Relaxed structures from a DFT study of a Si dangling bond (backed by two Si and one O) near the interface of HfO2/SiO2 on Si(001)

They can include metastable forms and reference structures, such as a clean host or a free molecule. Learned potentials proposed many of the starting structures, and made any amorphous part.

A reaction's end (ClH5Hf33O130Si122), relaxed in r2SCAN:
291
Lattice="10.8885 0 0 0 10.8885 0 1.0762 -0.3654 37.9438" pbc="T T T"
O 2.846 2.712 0.14
O 8.297 8.11 0.191
Si 4.022 3.842 0.277
Si 9.451 9.255 0.254
Si 1.579 1.72 0.413
Si 1.983 7.037 0.361
Si 4.083 9.361 0.433
Si 7.179 6.969 0.491
Si 7.516 1.801 0.595
Si 9.177 3.581 0.62
Si 0.232 8.141 1.54
Si 2.804 0.032 1.614
Si 8.481 0.006 1.719
Si 5.661 2.773 1.653
Si 3.017 5.455 1.708
Si 8.29 5.386 1.797
Si 5.615 8.179 1.757
Si 0.097 2.757 1.857
Si 4.257 1.364 2.971
Si 9.773 6.79 2.996
Si 1.511 9.522 3.006
Si 7.023 9.563 3.048
Si 1.556 4.151 3.068
Si 4.328 6.785 3.134
Si 9.778 1.286 3.197
Si 6.913 4.098 3.16
Si 5.619 0.019 4.383
Si 2.92 2.729 4.375
Si 8.339 2.699 4.439
Si 0.205 5.483 4.437
Si 2.9 8.179 4.387
Si 8.394 8.16 4.372
Si 5.632 5.455 4.541
Si 0.245 10.829 4.502
Si 1.599 1.366 5.792
Si 6.97 1.356 5.783
Si 4.24 4.069 5.807
Si 9.724 4.084 5.774
Si 1.556 6.837 5.785
Si 7.047 6.829 5.806
Si 4.275 9.534 5.764
Si 9.722 9.491 5.802
Si 8.35 -0.008 7.119
Si 0.205 2.723 7.135
Si 5.628 2.722 7.143
Si 2.899 5.464 7.138
Si 5.652 8.184 7.14
Si 2.943 0.011 7.163
Si 8.384 5.443 7.165
Si 11.084 8.152 7.168
Si 4.306 1.372 8.53
Si 9.707 1.355 8.48
Si 1.552 4.109 8.498
Si 6.99 4.077 8.502
Si 4.285 6.802 8.496
Si 9.734 6.801 8.543
Si 1.561 9.523 8.503
Si 7.017 9.541 8.51
Si 11.048 -0.026 9.835
Si 2.947 2.779 9.842
Si 5.685 0.019 9.877
Si 8.339 2.702 9.857
Si 5.641 5.441 9.867
Si 11.089 5.438 9.892
Si 2.942 8.175 9.862
Si 8.359 8.172 9.884
Si 1.554 1.375 11.081
Si 9.675 4.079 11.204
Si 1.577 6.817 11.226
Si 6.98 6.811 11.231
Si 4.344 9.531 11.207
Si 7.019 1.354 11.295
Si 4.309 4.1 11.28
Si 9.698 9.532 11.275
Si 2.959 0.082 12.413
Si 11.054 2.651 12.44
Si 2.958 5.511 12.613
Si 8.332 5.458 12.585
Si 5.672 8.179 12.641
Si 11.103 8.172 12.589
Si 8.323 -0.042 12.706
Si 5.67 2.725 12.668
Si 1.522 4.037 13.718
Si 1.661 9.605 13.761
Si 4.272 1.308 13.943
Si 9.78 1.322 13.938
Si 9.727 6.812 13.943
Si 7.005 4.118 14.041
Si 4.245 6.916 14.058
Si 6.994 9.48 14.167
Si 2.618 2.517 15.076
Si 10.934 5.181 15.083
Si 0.553 0.185 15.18
Si 8.724 2.967 15.197
Si 3.271 8.77 15.236
Si 5.843 5.765 15.323
Si 5.087 10.397 15.255
Si 8.235 7.845 15.471
O 1.562 1.392 15.628
O 9.84 4.082 15.691
O 7.054 6.763 15.779
H 0.84 5.807 16.163
O 3.052 3.343 16.408
O 8.174 2.189 16.526
O 11.192 10.248 16.581
H 5.361 -0.057 16.656
O 5.099 5.417 16.732
O 2.482 8.648 16.703
O 8.905 8.102 16.958
Si 1.278 9.361 17.551
O 6.475 3.566 17.895
Si 7.855 2.727 18.017
Si 2.589 3.388 17.958
O 10.025 5.917 17.989
O 1.064 3.981 18.085
Si 5.307 4.658 18.134
Si 9.78 7.507 18.2
O 11.217 8.247 18.241
O 9.221 3.477 18.513
O 2.685 1.898 18.557
O 3.822 4.214 18.647
Si 10.498 4.502 18.651
O 1.96 10.263 18.709
O 7.436 1.516 18.975
O 5.939 5.585 19.304
Si 2.072 0.772 19.524
O 8.995 7.741 19.632
O 0.575 1.306 19.886
O 6.677 10.08 19.981
O 10.723 4.762 20.221
Si 7.54 0.555 20.255
O 9.139 0.274 20.425
Si 6.387 5.2 20.815
O 2.939 0.6 20.872
Si 10.398 1.051 21.048
O 7.832 4.545 21.084
Si 9.197 8.002 21.224
Hf 6.005 8.813 21.312
O 5.289 4.164 21.448
O 6.385 6.673 21.518
O 7.093 1.218 21.649
O 10.369 8.966 21.574
O 3.26 5.768 21.664
Hf 9.72 4.482 21.831
O 10.034 2.432 21.897
O 4.153 8.244 21.886
O 9.325 6.596 22.085
O 1.555 7.708 22.142
O 7.861 8.585 22.058
O 2.848 3.158 22.172
Si 3.891 4.376 22.199
O 11.053 0.296 22.326
Si 3.018 7.196 22.368
O 5.399 10.292 22.57
Hf 3.147 1.047 22.787
O 11.292 4.831 23.148
Hf 0.694 9.244 23.113
Hf 7.586 6.652 23.339
O 2.584 9.968 23.283
Hf 6.582 0.867 23.533
O 4.905 1.974 23.572
O 1.59 1.826 23.736
O 6.475 5.022 23.832
Hf 10.434 1.559 23.948
O 3.843 4.611 23.857
O 8.409 2.005 24.006
O 8.861 4.88 23.955
O 3.349 7.215 24.042
O 5.884 7.628 24.048
Hf 4.443 9.207 24.118
Hf 1.843 3.842 24.174
O 11.459 7.837 24.65
Hf 10.427 6.043 24.743
O 10.619 10.613 24.712
O 8.725 7.463 24.801
O 6.228 10.163 24.883
O 3.725 0.349 25.044
Hf 7.503 3.624 25.023
Hf 5.043 5.936 24.992
O 10.996 3.088 25.255
O 6.581 1.69 25.542
O 1.379 5.493 25.469
Hf 4.54 2.22 25.704
O 2.715 3.024 25.899
O 5.584 4.024 25.941
Hf 2.164 7.331 25.996
O 3.716 8.79 26.014
O 6.696 6.291 26.35
O 3.769 6.039 26.511
O 8.598 9.769 26.534
O 9.776 6.001 26.618
Hf 6.819 -0.229 26.75
O 1.453 0.787 26.83
Hf 8.297 7.597 26.797
O 1.282 9.135 26.845
Hf 10.522 10.435 26.761
O 7.984 3.782 26.922
Hf 3.025 10.489 26.892
O 9.91 1.464 27.015
Hf 0.944 2.731 27.159
O 4.679 0.923 27.343
O 6.447 8.858 27.567
Hf 6.508 4.949 27.926
O 1.959 6.923 28.047
O 9.978 7.946 28.02
O 7.253 1.147 28.19
O 10.381 3.925 28.208
O 2.235 3.828 28.312
Hf 8.866 2.509 28.358
O 4.901 3.719 28.496
Hf 3.395 5.499 28.503
O 8.025 6.196 28.59
Hf 9.966 5.869 28.761
O 2.821 9.698 28.84
O 10.627 10.342 28.835
O 5.23 6.453 28.885
Hf 0.853 8.516 28.942
Hf 5.573 1.875 29.205
O 0.924 1.888 29.297
O 7.3 3.475 29.417
Hf 5.763 8.413 29.426
O 5.382 10.539 29.671
O 3.693 1.524 29.887
O 11.123 6.941 30.09
Hf 2.343 3.007 30.197
O 9.285 1.871 30.256
O 7.493 8.484 30.263
O 2.887 5.144 30.375
Hf 10.901 0.514 30.514
Hf 3.551 10.379 30.538
O 9.521 4.677 30.764
O 0.984 9.403 30.819
O 4.474 8.573 30.999
O 5.863 2.422 31.245
Hf 7.935 3.221 31.384
O 1.864 0.943 31.579
O 1.055 3.718 31.649
Si 7.842 8.312 31.814
O 3.537 3.427 32.031
Si 10.581 4.534 31.972
O 7.002 4.808 32.113
O 9.303 7.836 32.06
Hf 11.306 7.91 32.125
O 9.903 0.001 32.226
O 2.41 7.236 32.243
Si 4.807 2.565 32.49
Hf 2.537 5.232 32.462
O 6.669 7.448 32.514
O 7.524 9.837 32.529
O 7.847 1.653 32.615
O 11.247 5.848 32.617
O 2.975 9.839 32.65
O 4.168 1.091 32.81
Si 8.535 0.272 32.984
Si 2.636 0.494 32.968
O 4.725 6.038 33.012
O 9.77 3.61 33.079
Si 6.369 5.916 33.069
Hf 4.041 8.062 33.116
H 6.753 9.749 33.24
O 5.415 3.25 33.838
O 11.174 8.701 33.939
O 1.841 0.825 34.298
O 2.368 5.138 34.425
O 7.147 5.854 34.498
Cl 5.515 9.532 34.486
O 8.377 0.114 34.591
Si 9.975 3.488 34.745
O 3.202 7.584 34.839
O 11.486 2.921 35.11
O 9.168 7.513 35.218
O 3.477 2.501 35.333
O 8.772 2.564 35.273
O 9.603 4.961 35.277
Si 5.102 2.768 35.377
Si 10.694 8.117 35.358
O 6.227 1.575 35.539
Si 1.927 1.97 35.452
Si 8.433 6.089 35.47
Si 2.3 6.382 35.455
Si 7.837 1.278 35.595
O 11.671 6.885 35.74
O 5.414 3.79 36.613
O 10.789 9.2 36.599
O 1.835 1.267 36.91
O 2.768 5.858 36.924
O 7.823 6.006 36.973
O 8.184 0.795 37.08
H 10.722 3.634 37.228
H 5.855 9.603 37.219
O 4.096 7.856 37.855

A reaction's end (ClH5Hf33O130Si122), relaxed in r2SCAN:
291
Lattice="10.8885 0 0 0 10.8885 0 1.0762 -0.3654 37.9438" pbc="T T T"
O 2.99 8.167 0.015
O 2.867 2.723 0.126
O 8.308 8.103 0.191
Si 4.039 3.854 0.278
Si 9.449 9.26 0.256
Si 1.59 1.746 0.391
Si 1.943 6.972 0.393
Si 4.081 9.293 0.426
Si 7.202 6.952 0.481
Si 7.532 1.813 0.562
Si 9.199 3.583 0.608
Si 0.216 8.127 1.542
Si 2.828 0.039 1.556
Si 5.679 2.772 1.638
Si 8.476 0.012 1.703
Si 3.013 5.423 1.734
Si 8.307 5.376 1.796
Si 5.638 8.155 1.752
Si 0.108 2.749 1.855
Si 4.271 1.355 2.947
Si 9.773 6.783 3.005
Si 1.538 9.513 2.969
Si 7.03 9.559 3.039
Si 1.559 4.127 3.087
Si 4.331 6.776 3.131
Si 9.784 1.275 3.186
Si 6.926 4.089 3.153
Si 5.623 0.012 4.372
Si 2.932 2.705 4.373
Si 8.35 2.69 4.434
Si 0.21 5.474 4.441
Si 2.909 8.176 4.378
Si 8.396 8.155 4.371
Si 5.642 5.445 4.534
Si 0.264 10.816 4.477
Si 1.606 1.349 5.786
Si 6.978 1.347 5.774
Si 4.25 4.056 5.799
Si 9.73 4.075 5.774
Si 1.565 6.832 5.779
Si 7.051 6.821 5.804
Si 4.282 9.528 5.757
Si 9.738 9.484 5.788
Si 8.362 -0.017 7.107
Si 0.213 2.711 7.128
Si 5.637 2.712 7.138
Si 2.909 5.455 7.129
Si 5.657 8.177 7.136
Si 2.95 -0.001 7.16
Si 8.389 5.435 7.162
Si 0.203 8.145 7.162
Si 9.714 1.346 8.475
Si 4.313 1.363 8.524
Si 1.56 4.1 8.49
Si 6.997 4.068 8.499
Si 4.291 6.793 8.491
Si 9.741 6.793 8.537
Si 1.567 9.512 8.501
Si 7.027 9.533 8.502
Si 11.054 -0.035 9.831
Si 2.954 2.771 9.838
Si 5.694 0.011 9.87
Si 8.346 2.693 9.853
Si 5.646 5.432 9.863
Si 11.096 5.429 9.886
Si 2.948 8.164 9.859
Si 8.366 8.164 9.88
Si 1.56 1.367 11.077
Si 9.682 4.071 11.2
Si 1.583 6.807 11.222
Si 6.987 6.803 11.227
Si 4.352 9.523 11.2
Si 7.026 1.346 11.291
Si 4.315 4.092 11.277
Si 9.704 9.524 11.271
Si 2.966 0.073 12.408
Si 11.06 2.643 12.438
Si 8.338 5.449 12.582
Si 2.963 5.503 12.611
Si 5.678 8.171 12.637
Si 11.109 8.162 12.585
Si 8.329 -0.051 12.703
Si 5.677 2.717 12.664
Si 1.527 4.029 13.717
Si 1.667 9.597 13.757
Si 4.278 1.301 13.94
Si 9.784 1.314 13.936
Si 9.732 6.804 13.941
Si 7.011 4.109 14.039
Si 4.251 6.909 14.055
Si 7 9.471 14.163
Si 2.623 2.509 15.075
Si 10.938 5.172 15.082
Si 0.557 0.175 15.176
Si 8.728 2.957 15.198
Si 3.277 8.764 15.234
Si 5.847 5.758 15.32
Si 5.093 10.39 15.251
Si 8.24 7.837 15.469
O 1.567 1.381 15.622
O 9.845 4.073 15.688
O 7.059 6.754 15.776
H 0.843 5.8 16.162
O 3.053 3.331 16.41
O 8.178 2.18 16.528
O 11.197 10.24 16.577
H 5.368 -0.065 16.651
O 5.099 5.411 16.727
O 2.489 8.646 16.701
O 8.91 8.098 16.955
Si 1.283 9.357 17.551
O 6.474 3.56 17.886
Si 7.855 2.723 18.018
Si 2.587 3.382 17.96
O 10.025 5.913 17.988
O 1.063 3.978 18.082
Si 5.308 4.653 18.129
Si 9.783 7.504 18.199
O 11.223 8.241 18.237
O 9.22 3.474 18.512
O 2.678 1.896 18.565
O 3.823 4.21 18.644
Si 10.498 4.499 18.65
O 1.961 10.26 18.709
O 7.432 1.517 18.982
O 5.942 5.58 19.297
Si 2.067 0.767 19.531
O 9 7.745 19.63
O 0.568 1.293 19.894
O 6.664 10.084 19.99
O 10.724 4.759 20.22
Si 7.53 0.557 20.264
O 9.128 0.274 20.435
Si 6.386 5.202 20.811
O 2.933 0.597 20.88
Si 10.388 1.049 21.057
O 7.831 4.546 21.082
Si 9.199 8.005 21.223
Hf 5.997 8.815 21.323
O 5.285 4.169 21.443
O 6.383 6.677 21.51
O 10.37 8.968 21.578
O 7.081 1.221 21.658
O 3.254 5.773 21.665
Hf 9.719 4.481 21.83
O 10.029 2.434 21.9
O 4.143 8.248 21.876
O 9.325 6.597 22.08
O 7.861 8.586 22.055
O 2.851 3.158 22.172
Si 3.889 4.381 22.197
O 1.547 7.709 22.154
O 11.037 0.295 22.339
Si 3.012 7.201 22.37
O 5.388 10.297 22.583
Hf 3.15 1.05 22.793
O 11.292 4.83 23.146
Hf 0.69 9.249 23.123
Hf 7.584 6.655 23.333
O 2.581 9.971 23.29
Hf 6.578 0.865 23.545
O 4.904 1.977 23.588
O 1.589 1.828 23.734
O 6.47 5.028 23.82
O 3.839 4.619 23.854
Hf 10.434 1.555 23.96
O 8.408 2 24.01
O 8.86 4.882 23.951
O 3.347 7.227 24.046
O 5.879 7.637 24.033
Hf 4.435 9.213 24.131
Hf 1.844 3.844 24.174
Hf 10.429 6.05 24.733
O 11.46 7.847 24.661
O 10.633 10.618 24.736
O 8.729 7.472 24.787
O 6.218 10.164 24.899
Hf 7.502 3.626 25.012
Hf 5.04 5.944 24.983
O 3.716 0.353 25.057
O 10.999 3.089 25.259
O 1.379 5.498 25.466
O 6.581 1.69 25.551
Hf 4.542 2.218 25.724
O 2.716 3.027 25.899
O 5.587 4.031 25.93
Hf 2.154 7.335 26.009
O 3.715 8.789 26.032
O 6.697 6.294 26.323
O 3.759 6.043 26.505
O 8.6 9.789 26.523
O 9.789 6.014 26.607
Hf 6.816 -0.227 26.764
O 1.455 0.792 26.849
Hf 8.297 7.606 26.784
Hf 10.52 10.436 26.79
O 7.995 3.779 26.904
O 1.282 9.138 26.868
Hf 3.02 10.491 26.906
O 9.923 1.469 27.034
Hf 0.939 2.732 27.158
O 4.691 0.907 27.353
O 6.494 8.835 27.565
Hf 6.509 4.937 27.892
O 9.975 7.967 28.015
O 1.942 6.92 28.067
O 7.266 1.151 28.196
O 10.391 3.933 28.198
O 2.242 3.811 28.315
Hf 8.876 2.516 28.375
O 4.905 3.687 28.455
Hf 3.38 5.492 28.489
O 8.024 6.194 28.545
Hf 9.957 5.876 28.748
O 5.223 6.41 28.848
O 2.777 9.735 28.867
O 10.622 10.352 28.875
Hf 0.837 8.532 28.976
Hf 5.596 1.897 29.207
O 0.93 1.886 29.343
O 7.3 3.491 29.401
Hf 5.761 8.35 29.397
O 5.405 10.504 29.665
O 3.727 1.525 29.897
O 11.068 6.962 30.111
Hf 2.36 2.992 30.196
O 9.285 1.907 30.268
O 2.904 5.138 30.375
O 7.376 8.224 30.374
Hf 3.599 10.379 30.527
Hf 10.903 0.512 30.581
O 9.538 4.696 30.722
O 4.403 8.494 30.904
O 0.933 9.384 30.883
O 5.85 2.527 31.236
Hf 7.93 3.27 31.389
O 1.949 0.874 31.602
O 1.054 3.714 31.641
Si 10.579 4.535 31.939
Si 7.709 8.424 31.943
O 3.501 3.403 32.064
O 7.072 4.953 32.067
Hf 11.165 7.895 32.139
O 9.172 7.864 32.2
O 9.881 0.109 32.267
O 2.395 7.241 32.268
O 7.461 9.971 32.318
Si 4.83 2.623 32.51
Hf 2.518 5.211 32.451
O 7.81 1.728 32.614
O 11.238 5.842 32.609
O 3.206 9.859 32.723
O 6.499 7.609 32.761
Si 8.41 0.269 32.916
O 4.26 1.14 32.885
O 4.718 5.962 32.932
Si 2.745 0.502 32.997
O 9.755 3.627 33.041
Hf 4.055 7.976 32.979
Si 6.368 5.955 33.087
O 5.437 3.347 33.84
O 11.187 8.74 33.934
O 1.91 0.831 34.303
O 2.413 5.189 34.414
O 8.274 0.104 34.54
O 7.172 5.846 34.503
Si 9.982 3.481 34.703
O 3.415 7.579 34.826
O 11.505 2.934 35.05
O 8.786 2.558 35.225
O 9.236 7.491 35.239
O 3.49 2.567 35.325
O 9.641 4.953 35.259
Si 1.949 2.01 35.426
Si 5.116 2.832 35.371
Si 2.416 6.433 35.442
Si 10.738 8.151 35.359
Si 7.826 1.285 35.547
O 6.218 1.625 35.52
Si 8.471 6.079 35.463
O 11.806 6.99 35.724
H 3.011 9.478 36.178
H 2.473 9.96 36.348
O 5.427 3.836 36.623
O 10.783 9.227 36.607
Cl 6.048 9.451 36.577
O 1.83 1.337 36.898
O 2.817 5.849 36.91
O 8.214 0.841 37.039
O 7.861 5.98 36.966
H 10.751 3.639 37.218

A reaction's end (ClH3Hf33O130Si122), relaxed in r2SCAN:
289
Lattice="10.8885 0 0 0 10.8885 0 1.0762 -0.3654 37.9438" pbc="T T T"
O 2.954 8.201 0.009
O 2.863 2.722 0.125
O 8.306 8.112 0.183
Si 4.034 3.855 0.275
Si 9.453 9.263 0.253
Si 1.594 1.734 0.389
Si 1.937 6.98 0.391
Si 4.069 9.303 0.419
Si 7.205 6.955 0.475
Si 7.53 1.813 0.559
Si 9.198 3.583 0.604
Si 0.211 8.126 1.546
Si 2.829 0.041 1.567
Si 5.677 2.775 1.634
Si 8.476 0.014 1.7
Si 3.012 5.43 1.727
Si 5.632 8.157 1.736
Si 0.108 2.747 1.847
Si 8.307 5.379 1.793
Si 4.272 1.361 2.949
Si 9.768 6.784 3.007
Si 1.534 9.514 2.971
Si 7.025 9.56 3.03
Si 1.557 4.131 3.079
Si 6.924 4.092 3.149
Si 4.33 6.78 3.124
Si 9.782 1.278 3.183
Si 5.623 0.014 4.369
Si 2.93 2.711 4.37
Si 8.348 2.693 4.43
Si 0.208 5.475 4.438
Si 2.908 8.178 4.375
Si 8.389 8.158 4.367
Si 5.64 5.449 4.529
Si 0.261 10.819 4.476
Si 6.978 1.349 5.77
Si 1.604 1.352 5.783
Si 4.248 4.061 5.796
Si 9.728 4.077 5.772
Si 1.564 6.833 5.775
Si 7.048 6.824 5.801
Si 4.28 9.53 5.755
Si 9.733 9.486 5.785
Si 8.36 -0.015 7.105
Si 0.212 2.713 7.126
Si 5.635 2.715 7.133
Si 2.907 5.457 7.127
Si 5.655 8.179 7.134
Si 2.948 0.002 7.157
Si 8.387 5.437 7.159
Si 11.089 8.146 7.157
Si 9.713 1.349 8.473
Si 4.312 1.366 8.521
Si 1.558 4.102 8.488
Si 6.995 4.07 8.495
Si 4.289 6.796 8.489
Si 9.74 6.795 8.534
Si 1.565 9.515 8.497
Si 7.025 9.535 8.499
Si 11.053 -0.033 9.828
Si 2.953 2.773 9.835
Si 5.692 0.014 9.867
Si 8.345 2.696 9.85
Si 5.645 5.434 9.861
Si 11.094 5.431 9.883
Si 2.946 8.167 9.856
Si 8.364 8.166 9.877
Si 1.559 1.369 11.074
Si 9.68 4.073 11.197
Si 1.581 6.809 11.219
Si 6.986 6.805 11.225
Si 4.35 9.525 11.197
Si 7.024 1.349 11.288
Si 4.314 4.094 11.274
Si 9.703 9.526 11.268
Si 2.964 0.076 12.406
Si 11.058 2.646 12.435
Si 2.962 5.505 12.608
Si 8.336 5.451 12.58
Si 5.677 8.173 12.633
Si 11.108 8.164 12.583
Si 8.327 -0.048 12.699
Si 5.676 2.719 12.661
Si 1.526 4.031 13.714
Si 1.666 9.599 13.754
Si 4.277 1.303 13.937
Si 9.783 1.316 13.932
Si 9.731 6.806 13.938
Si 7.01 4.111 14.038
Si 4.25 6.912 14.052
Si 6.999 9.473 14.16
Si 2.622 2.511 15.072
Si 10.937 5.174 15.079
Si 0.556 0.178 15.173
Si 8.727 2.958 15.196
Si 3.276 8.766 15.231
Si 5.092 10.392 15.248
Si 5.845 5.761 15.317
Si 8.239 7.839 15.466
O 1.567 1.384 15.619
O 9.844 4.075 15.685
O 7.058 6.757 15.773
H 0.843 5.802 16.159
O 3.053 3.334 16.407
O 8.18 2.18 16.526
H 5.367 -0.062 16.648
O 11.196 10.243 16.575
O 5.097 5.416 16.724
O 2.489 8.649 16.699
O 8.909 8.1 16.952
Si 1.282 9.359 17.548
O 6.478 3.567 17.878
Si 7.856 2.726 18.016
Si 2.589 3.384 17.957
O 10.025 5.915 17.985
O 1.065 3.98 18.08
Si 5.309 4.656 18.126
Si 9.783 7.506 18.196
O 11.223 8.243 18.234
O 9.223 3.476 18.509
O 2.679 1.897 18.561
O 3.825 4.21 18.641
Si 10.499 4.501 18.648
O 1.961 10.262 18.707
O 7.428 1.524 18.982
O 5.943 5.582 19.295
Si 2.069 0.769 19.528
O 9.001 7.747 19.627
O 0.569 1.296 19.892
O 6.665 10.087 19.988
O 10.725 4.762 20.217
Si 7.53 0.561 20.262
O 9.129 0.278 20.43
Si 6.388 5.204 20.809
O 2.935 0.599 20.877
Si 10.389 1.053 21.054
O 7.832 4.548 21.079
Si 9.2 8.007 21.221
Hf 5.999 8.818 21.321
O 5.286 4.172 21.441
O 6.385 6.679 21.507
O 10.372 8.971 21.574
O 7.084 1.223 21.657
O 3.255 5.776 21.663
Hf 9.72 4.484 21.828
O 10.03 2.437 21.897
O 4.144 8.251 21.873
O 9.326 6.599 22.078
O 7.862 8.589 22.053
O 2.853 3.161 22.17
Si 3.89 4.384 22.194
O 1.548 7.712 22.151
O 11.037 0.297 22.337
Si 3.014 7.204 22.367
O 5.389 10.299 22.581
Hf 3.152 1.053 22.79
O 11.293 4.832 23.144
Hf 0.691 9.252 23.12
Hf 7.586 6.658 23.331
O 2.582 9.974 23.287
Hf 6.58 0.867 23.544
O 4.906 1.979 23.586
O 1.59 1.83 23.731
O 6.472 5.031 23.817
O 3.841 4.621 23.851
O 8.861 4.885 23.949
Hf 10.435 1.558 23.958
O 8.41 2.003 24.008
O 3.348 7.229 24.043
O 5.881 7.639 24.031
Hf 4.436 9.215 24.128
Hf 1.846 3.846 24.172
Hf 10.431 6.052 24.731
O 11.462 7.849 24.658
O 10.635 10.62 24.733
O 8.731 7.474 24.785
O 6.219 10.165 24.898
Hf 7.504 3.628 25.01
Hf 5.042 5.946 24.98
O 3.717 0.356 25.055
O 11.001 3.091 25.257
O 6.583 1.692 25.549
O 1.381 5.5 25.463
Hf 4.544 2.22 25.721
O 2.718 3.029 25.897
O 5.588 4.033 25.928
Hf 2.156 7.337 26.006
O 3.717 8.791 26.029
O 6.699 6.295 26.32
O 3.76 6.045 26.503
O 8.602 9.791 26.521
O 9.791 6.017 26.605
Hf 6.817 -0.226 26.763
O 1.457 0.794 26.847
Hf 8.299 7.609 26.782
Hf 10.522 10.439 26.788
O 7.998 3.78 26.902
O 1.282 9.14 26.865
Hf 3.021 10.493 26.903
O 9.926 1.472 27.032
Hf 0.941 2.734 27.156
O 4.692 0.908 27.351
O 6.497 8.835 27.563
Hf 6.511 4.938 27.889
O 9.976 7.969 28.014
O 1.943 6.922 28.065
O 7.268 1.153 28.193
O 10.393 3.936 28.197
O 2.244 3.814 28.314
Hf 8.878 2.518 28.372
O 4.907 3.688 28.452
Hf 3.381 5.495 28.487
O 8.026 6.195 28.543
Hf 9.959 5.878 28.746
O 5.226 6.41 28.845
O 2.778 9.735 28.863
O 10.623 10.355 28.872
Hf 0.838 8.534 28.974
Hf 5.599 1.9 29.204
O 0.933 1.889 29.34
O 7.302 3.494 29.399
Hf 5.765 8.348 29.396
O 5.409 10.504 29.66
O 3.731 1.526 29.896
O 11.07 6.964 30.11
Hf 2.363 2.994 30.194
O 9.287 1.909 30.266
O 2.908 5.141 30.374
O 7.381 8.223 30.374
Hf 3.605 10.379 30.522
Hf 10.905 0.515 30.579
O 9.54 4.697 30.725
O 4.409 8.494 30.902
O 0.934 9.387 30.881
O 5.853 2.529 31.234
Hf 7.932 3.274 31.387
O 1.949 0.88 31.6
O 1.059 3.717 31.638
Si 10.582 4.535 31.941
Si 7.713 8.428 31.943
O 3.504 3.407 32.061
O 7.071 4.956 32.064
Hf 11.169 7.897 32.137
O 9.177 7.869 32.2
O 9.885 0.114 32.266
O 2.399 7.243 32.266
O 7.465 9.976 32.313
Hf 2.52 5.214 32.45
Si 4.832 2.626 32.508
O 7.813 1.733 32.613
O 11.241 5.844 32.608
O 3.211 9.863 32.707
O 6.506 7.614 32.764
Si 8.413 0.274 32.913
O 4.262 1.144 32.882
O 4.723 5.971 32.943
Si 2.749 0.502 32.99
O 9.765 3.624 33.044
Hf 4.055 7.981 32.984
Si 6.374 5.96 33.087
O 5.436 3.35 33.839
O 11.194 8.738 33.933
O 1.92 0.807 34.305
O 2.424 5.203 34.412
O 8.276 0.105 34.537
O 7.183 5.844 34.5
Si 9.992 3.476 34.705
O 3.397 7.612 34.83
O 11.513 2.918 35.054
O 8.793 2.557 35.228
O 9.241 7.492 35.238
O 3.49 2.559 35.323
O 9.653 4.951 35.258
Si 1.956 1.987 35.428
Si 5.116 2.832 35.369
Si 2.418 6.447 35.442
Si 10.743 8.151 35.358
Si 7.829 1.286 35.545
O 6.223 1.629 35.516
Si 8.482 6.077 35.46
O 11.802 6.985 35.727
O 5.422 3.836 36.621
O 10.802 9.227 36.607
Cl 6.008 9.478 36.564
O 1.85 1.294 36.891
O 2.824 5.857 36.907
O 8.213 0.838 37.037
O 7.869 5.977 36.962
H 10.75 3.639 37.214
